Relaxed crystal structures

Bi3GaO6 (Cmc21), relaxed in r2SCAN:
{"group": "Cmc2_1", "cell": {"a": 9.516, "b": 11.87, "c": 5.447}, "sites": [["Bi", "4a", 0, 0.1005, 0], ["Bi", "8b", 0.1917, 0.3828, -0.0135], ["Ga", "4a", 0, 0.3047, 0.5409], ["O", "4a", 0, 0.276, 0.2131], ["O", "4a", 0, 0.4395, 0.7151], ["O", "8b", 0.1494, 0.0334, 0.2598], ["O", "8b", 0.1634, 0.2492, 0.6943]]}

Bi2MgO6 (Pnma), relaxed in r2SCAN:
{"group": "Pbnm", "cell": {"a": 4.988, "b": 10.153, "c": 9.751}, "sites": [["Mg", "4c", 1.0703, 0.1368, 0.25], ["Bi", "8d", 1.0695, 0.1341, 0.5835], ["O", "4c", 0.1132, 0.7643, 0.25], ["O", "8d", 0.1079, 0.7647, 0.5833], ["O", "4c", 0.7775, 0.9755, 0.25], ["O", "8d", 0.7831, 0.9764, 0.5834]]}
